Relaxed structures: AlAs/AlAs0.625Sb0.375 on GaAs(001)

Each layer is strained to the substrate's lattice, and an alloy is one quasirandom cell.

A superlattice of the two layers (Al48As41Sb7), relaxed in r2SCAN:
96
Lattice="7.9917 0 0 0 7.9917 0 0 0 35.1464" pbc="T T T"
Al 0 0.004 0.643
Al 3.996 0.085 0.717
Al 3.996 3.909 0.732
Al 0 3.991 0.658
As 1.978 0.014 2.113
As 6.014 0.014 2.113
As 1.978 3.98 2.123
As 6.014 3.98 2.123
Al 1.997 5.995 3.534
Al 5.994 5.995 3.534
Al 1.976 1.995 3.564
Al 6.015 1.995 3.564
As 0 1.996 5.009
As 3.996 1.996 4.97
As 0 5.994 4.97
As 3.996 5.994 4.966
Al 0 4.004 6.415
Al 3.996 3.996 6.401
Al 0 7.982 6.417
Al 3.996 7.991 6.403
As 2.001 3.998 7.839
As 5.99 3.998 7.839
As 2.001 7.988 7.838
As 5.99 7.988 7.838
Al 1.999 1.997 9.267
Al 5.993 1.997 9.267
Al 2 5.994 9.271
Al 5.992 5.994 9.271
As 0 1.995 10.699
As 3.996 1.996 10.699
As 0 5.995 10.699
As 3.996 5.995 10.698
Al 0 3.995 12.128
Al 3.996 3.998 12.124
Al 0 7.991 12.135
Al 3.996 7.988 12.131
As 2.001 3.998 13.554
As 5.991 3.998 13.554
As 2.001 7.987 13.565
As 5.991 7.987 13.565
Al 2.008 2.003 14.982
Al 5.983 2.003 14.982
Al 1.999 5.987 14.997
Al 5.993 5.987 14.997
As 0 2.006 16.389
As 3.996 2.007 16.43
As 0 5.982 16.429
As 3.996 5.983 16.434
Al 0 0.019 17.815
Al 3.996 0 17.847
Al 0 3.972 17.854
Al 3.996 3.995 17.883
As 1.983 0.017 19.253
As 6.009 0.017 19.253
As 1.983 3.976 19.309
As 6.009 3.976 19.309
Al 1.992 1.968 20.747
Al 6 1.968 20.747
Al 1.916 6.019 20.676
Al 6.076 6.019 20.676
As 3.996 1.926 22.181
As 0 1.955 22.186
Sb 3.996 6.032 22.249
As 0 6.052 22.189
Al 0 4.003 23.526
Al 0 0.014 23.72
Al 3.996 3.848 23.653
Al 3.996 0.118 23.848
As 1.958 0.056 25.233
As 6.034 0.056 25.233
Sb 1.956 3.962 25.242
Sb 6.036 3.962 25.242
Al 2 6.111 26.717
Al 5.992 6.111 26.717
Al 1.881 1.902 26.847
Al 6.111 1.902 26.847
As 0 1.951 28.396
Sb 3.996 1.964 28.386
Sb 0 6.019 28.38
Sb 3.996 6.031 28.391
Al 0 3.879 29.899
Al 0 0.097 29.971
Al 3.996 3.991 30.023
Al 3.996 0.006 30.096
As 1.955 3.954 31.401
As 6.037 3.954 31.401
As 1.955 0.038 31.454
As 6.037 0.038 31.454
Al 1.875 5.98 32.798
Al 6.117 5.98 32.798
Al 1.99 2.008 32.922
Al 6.002 2.008 32.922
Sb 3.996 5.984 34.309
As 0 2.006 34.363
As 3.996 2.005 34.352
As 0 5.985 34.36
